Relaxed structures: R3m CsGeI3(11-20) on Fd-3m Si(100)

3 cells of CsGeI3(11-20) on 10 of Si(100), with [1-102] along [01-3]; the film is strained by +1.4% and −4.2% in the plane and +0.7% along its normal. The learned potential PET-MAD placed the film on the substrate, for up to three pairs of terminations. DFT then relaxed up to 6 Å on each side of the interface, with the rest of the substrate held and the rest of the film rigid, and the same atoms of each slab alone.

The interface (18 Cs, 18 Ge, 20 H, 54 I and 170 Si atoms), relaxed in r2SCAN+rVV10:
280
Lattice="3.8403 7.6806 0 -15.3612 7.6806 0 0 0 64" pbc="T T F"
H -1.917 1.659 7.348
H -9.598 5.5 7.348
H -5.758 5.5 7.348
H -1.917 5.5 7.348
H 1.923 5.5 7.348
H -13.438 9.34 7.348
H -9.598 9.34 7.348
H -5.758 9.34 7.348
H -1.917 9.34 7.348
H -9.598 13.18 7.348
H -5.766 3.691 8.498
H -1.926 3.69 8.498
H -13.447 7.531 8.498
H -9.606 7.531 8.498
H -5.766 7.531 8.498
H -1.926 7.531 8.498
H 1.915 7.531 8.498
H -13.447 11.371 8.498
H -9.606 11.371 8.498
H -5.766 11.371 8.498
Si -1.92 2.223 8.722
Si -9.601 6.063 8.722
Si -5.761 6.063 8.722
Si -1.92 6.063 8.722
Si 1.92 6.063 8.722
Si -13.441 9.904 8.722
Si -9.601 9.904 8.722
Si -5.761 9.904 8.722
Si -1.92 9.904 8.722
Si -9.601 13.744 8.722
Si -0.001 1.895 10.013
Si -7.682 5.736 10.013
Si -3.842 5.736 10.013
Si -0.001 5.736 10.013
Si -11.522 9.576 10.013
Si -7.682 9.576 10.013
Si -3.842 9.576 10.013
Si -0.001 9.576 10.013
Si -11.522 13.416 10.013
Si -7.682 13.416 10.013
Si -3.84 3.818 11.37
Si 0 3.818 11.37
Si -11.521 7.658 11.37
Si -7.68 7.658 11.37
Si -3.84 7.658 11.37
Si 0 7.658 11.37
Si -11.521 11.498 11.37
Si -7.68 11.498 11.37
Si -3.84 11.498 11.37
Si -11.521 15.339 11.37
Si -5.761 3.842 12.726
Si -1.921 3.842 12.726
Si 1.92 3.842 12.726
Si -13.441 7.683 12.726
Si -9.601 7.683 12.726
Si -5.761 7.683 12.726
Si -1.921 7.683 12.726
Si 1.92 7.683 12.726
Si -9.601 11.523 12.726
Si -5.761 11.523 12.726
Si -1.92 1.92 14.08
Si -9.601 5.76 14.08
Si -5.76 5.76 14.08
Si -1.92 5.76 14.08
Si 1.92 5.76 14.08
Si -13.441 9.601 14.08
Si -9.601 9.601 14.08
Si -5.76 9.601 14.08
Si -1.92 9.601 14.08
Si -9.601 13.441 14.08
Si -3.84 1.92 15.438
Si 0 1.92 15.438
Si -11.521 5.76 15.438
Si -7.681 5.76 15.438
Si -3.84 5.76 15.438
Si 0 5.76 15.438
Si -11.521 9.601 15.438
Si -7.681 9.601 15.438
Si -3.84 9.601 15.438
Si -11.521 13.441 15.438
Si 0 0 16.796
Si -7.681 3.84 16.796
Si -3.84 3.84 16.796
Si 0 3.84 16.796
Si -11.521 7.681 16.796
Si -7.681 7.681 16.796
Si -3.84 7.681 16.796
Si 0 7.681 16.796
Si -11.521 11.521 16.796
Si -7.681 11.521 16.796
Si -5.76 3.84 18.153
Si -1.92 3.84 18.153
Si 1.92 3.84 18.153
Si -13.441 7.681 18.153
Si -9.601 7.681 18.153
Si -5.76 7.681 18.153
Si -1.92 7.681 18.153
Si 1.92 7.681 18.153
Si -9.601 11.521 18.153
Si -5.76 11.521 18.153
Si -1.92 1.92 19.511
Si -9.601 5.76 19.511
Si -5.76 5.76 19.511
Si -1.92 5.76 19.511
Si 1.92 5.76 19.511
Si -13.441 9.601 19.511
Si -9.601 9.601 19.511
Si -5.76 9.601 19.511
Si -1.92 9.601 19.511
Si -9.601 13.441 19.511
Si -3.84 1.92 20.869
Si 0 1.92 20.869
Si -11.521 5.76 20.869
Si -7.681 5.76 20.869
Si -3.84 5.76 20.869
Si 0 5.76 20.869
Si -11.521 9.601 20.869
Si -7.681 9.601 20.869
Si -3.84 9.601 20.869
Si -11.521 13.441 20.869
Si 0 0 22.227
Si -7.681 3.84 22.227
Si -3.84 3.84 22.227
Si 0 3.84 22.227
Si -11.521 7.681 22.227
Si -7.681 7.681 22.227
Si -3.84 7.681 22.227
Si 0 7.681 22.227
Si -11.521 11.521 22.227
Si -7.681 11.521 22.227
Si -5.76 3.84 23.584
Si -1.92 3.84 23.584
Si 1.92 3.84 23.584
Si -13.441 7.681 23.584
Si -9.601 7.681 23.584
Si -5.76 7.681 23.584
Si -1.92 7.681 23.584
Si 1.92 7.681 23.584
Si -9.601 11.521 23.584
Si -5.76 11.521 23.584
Si -1.92 1.92 24.942
Si -9.601 5.76 24.942
Si -5.76 5.76 24.942
Si -1.92 5.76 24.942
Si 1.92 5.76 24.942
Si -13.441 9.601 24.942
Si -9.601 9.601 24.942
Si -5.76 9.601 24.942
Si -1.92 9.601 24.942
Si -9.601 13.441 24.942
Si 0.013 5.764 26.246
Si 0.005 1.877 26.326
Si -7.676 5.686 26.327
Si -11.528 5.831 26.288
Si -3.847 5.825 26.309
Si -7.677 9.543 26.316
Si -0.008 9.557 26.251
Si -11.519 9.674 26.313
Si -3.838 9.666 26.332
Si -11.527 13.365 26.309
Si -3.875 3.818 27.518
Si -7.67 11.551 27.549
Si 0.041 3.874 27.591
Si 0.013 7.646 27.617
Si -7.614 7.568 27.687
Si -11.566 7.786 27.662
Si -3.902 7.779 27.699
Si -11.513 15.249 27.658
Si -7.663 3.839 27.839
Si -11.537 11.522 27.815
Si -1.949 3.829 28.797
Si -9.597 7.688 28.942
Si 1.906 7.593 28.997
Si -1.904 7.733 28.954
Si -9.483 11.61 29.037
Si -5.588 3.88 29.106
Si 1.816 3.9 29.146
Si -13.469 7.676 29.095
Si -5.89 11.386 29.064
Si -5.765 7.715 29.186
Si -2.514 5.74 30.029
Si -1.508 1.959 30.114
Si -10.331 5.759 30.074
Si -8.844 9.608 30.066
Si 0.948 1.908 30.197
Si -1.327 9.572 30.322
Si -8.904 13.514 30.446
Si -4.966 5.793 30.456
Si -6.479 9.58 30.517
Si 2.047 5.787 30.568
I -0.431 5.435 31.712
Ge 0.665 9.07 31.804
I -3.365 9.645 31.843
I -10.25 9.704 32.191
I -9.312 5.694 32.48
Ge -5.886 5.084 32.745
Ge -12.099 6.932 32.709
I -14.161 9.153 32.748
I -3.569 3.687 33.398
Cs -12.266 12.573 34.143
Cs -7.068 10.212 34.161
Cs -1.568 7.721 34.381
I -5.29 6.973 34.748
I -8.725 13.471 35.464
I -0.23 4.455 35.853
I 1.842 8.355 35.886
I -3.452 10.989 35.877
I -10.519 9.501 35.995
Cs -3.705 3.866 37.907
Cs -8.825 6.426 37.907
Ge 0.847 6.728 37.907
I -1.843 7.648 37.91
Cs -13.946 8.986 37.907
Ge -4.273 9.288 37.907
I -6.963 10.208 37.91
Ge -9.394 11.848 37.907
I -12.083 12.768 37.91
I -0.194 4.464 40.032
I -5.314 7.025 40.032
I 1.726 8.306 39.979
I -10.435 9.585 40.032
I -3.394 10.866 39.979
I -8.515 13.426 39.979
Ge -1.073 2.888 42.107
I -3.763 3.808 42.11
Ge -6.193 5.448 42.107
I -8.883 6.368 42.11
Cs -1.785 7.706 42.107
Ge -11.314 8.008 42.107
I -14.004 8.928 42.11
Cs -6.905 10.267 42.107
Cs -12.025 12.827 42.107
I -0.194 4.465 44.179
I -5.314 7.026 44.179
I 1.726 8.305 44.232
I -10.435 9.586 44.179
I -3.394 10.865 44.232
I -8.514 13.425 44.232
Cs -3.705 3.866 46.307
Cs -8.825 6.426 46.307
Ge 0.847 6.728 46.307
I -1.843 7.648 46.31
Cs -13.946 8.986 46.307
Ge -4.273 9.288 46.307
I -6.963 10.208 46.31
Ge -9.394 11.848 46.307
I -12.083 12.768 46.31
I -0.194 4.464 48.432
I -5.314 7.025 48.432
I 1.726 8.306 48.379
I -10.435 9.585 48.432
I -3.394 10.866 48.379
I -8.515 13.426 48.379
Ge -1.073 2.888 50.507
I -3.763 3.808 50.51
Ge -6.193 5.448 50.507
I -8.883 6.368 50.51
Cs -1.785 7.706 50.507
Ge -11.314 8.008 50.507
I -14.004 8.928 50.51
Cs -6.905 10.267 50.507
Cs -12.025 12.827 50.507
I -0.224 4.495 52.605
I -5.344 7.055 52.605
I 1.659 8.231 52.576
I -10.464 9.615 52.605
I -3.462 10.791 52.576
I -8.582 13.351 52.576
Cs -3.745 3.847 54.379
Cs -8.865 6.407 54.379
Cs -13.986 8.968 54.379
Ge 1.002 6.99 54.95
I -1.808 7.69 54.928
Ge -4.119 9.55 54.95
I -6.929 10.25 54.928
Ge -9.239 12.11 54.95
I -12.049 12.81 54.928
I -1.859 1.244 56.586
I -6.979 3.804 56.586
I -12.099 6.365 56.586

The strained slab of R3m CsGeI3(11-20) alone (18 Cs, 18 Ge and 54 I atoms), relaxed in r2SCAN+rVV10:
90
Lattice="3.8403 7.6806 0 -15.3612 7.6806 0 0 0 38.4" pbc="T T F"
I 0.082 5.054 6.837
I -5.037 7.616 6.839
I -10.158 10.176 6.84
Ge -0.875 3.141 8.48
I -3.687 3.871 8.496
Ge -5.995 5.702 8.481
I -8.807 6.438 8.5
Ge -11.117 8.262 8.482
I -13.928 8.997 8.499
Cs -1.801 7.674 9.019
Cs -6.923 10.23 9.021
Cs -12.045 12.791 9.021
I -0.234 4.384 10.839
I -5.35 6.943 10.841
I 1.719 8.325 10.807
I -10.473 9.504 10.841
I -3.402 10.885 10.808
I -8.522 13.445 10.807
Cs -3.673 3.863 12.891
Cs -8.793 6.424 12.891
Ge 0.879 6.725 12.891
I -1.811 7.645 12.894
Cs -13.914 8.984 12.891
Ge -4.242 9.285 12.891
I -6.931 10.206 12.894
Ge -9.362 11.846 12.891
I -12.052 12.766 12.894
I -0.162 4.462 15.016
I -5.282 7.022 15.016
I 1.758 8.303 14.963
I -10.403 9.582 15.016
I -3.363 10.863 14.963
I -8.483 13.423 14.963
Ge -1.041 2.885 17.091
I -3.731 3.805 17.094
Ge -6.162 5.445 17.091
I -8.851 6.365 17.094
Cs -1.753 7.704 17.091
Ge -11.282 8.005 17.091
I -13.972 8.926 17.094
Cs -6.873 10.264 17.091
Cs -11.994 12.824 17.091
I -0.162 4.463 19.163
I -5.283 7.023 19.163
I 1.758 8.302 19.216
I -10.403 9.583 19.163
I -3.362 10.862 19.216
I -8.483 13.423 19.216
Cs -3.673 3.863 21.291
Cs -8.793 6.424 21.291
Ge 0.879 6.725 21.291
I -1.811 7.645 21.294
Cs -13.914 8.984 21.291
Ge -4.242 9.285 21.291
I -6.931 10.206 21.294
Ge -9.362 11.846 21.291
I -12.052 12.766 21.294
I -0.162 4.462 23.416
I -5.282 7.022 23.416
I 1.758 8.303 23.363
I -10.403 9.582 23.416
I -3.363 10.863 23.363
I -8.483 13.423 23.363
Ge -1.041 2.885 25.491
I -3.731 3.805 25.494
Ge -6.162 5.445 25.491
I -8.851 6.365 25.494
Cs -1.753 7.704 25.491
Ge -11.282 8.005 25.491
I -13.972 8.926 25.494
Cs -6.873 10.264 25.491
Cs -11.994 12.824 25.491
I -0.192 4.492 27.589
I -5.312 7.052 27.589
I 1.69 8.228 27.559
I -10.433 9.613 27.589
I -3.43 10.788 27.559
I -8.551 13.348 27.559
Cs -3.713 3.845 29.362
Cs -8.834 6.405 29.362
Cs -13.954 8.965 29.362
Ge 1.033 6.987 29.933
I -1.777 7.687 29.912
Ge -4.087 9.547 29.933
I -6.897 10.247 29.912
Ge -9.207 12.107 29.933
I -12.018 12.807 29.912
I -1.827 1.242 31.569
I -6.947 3.802 31.569
I -12.068 6.362 31.569
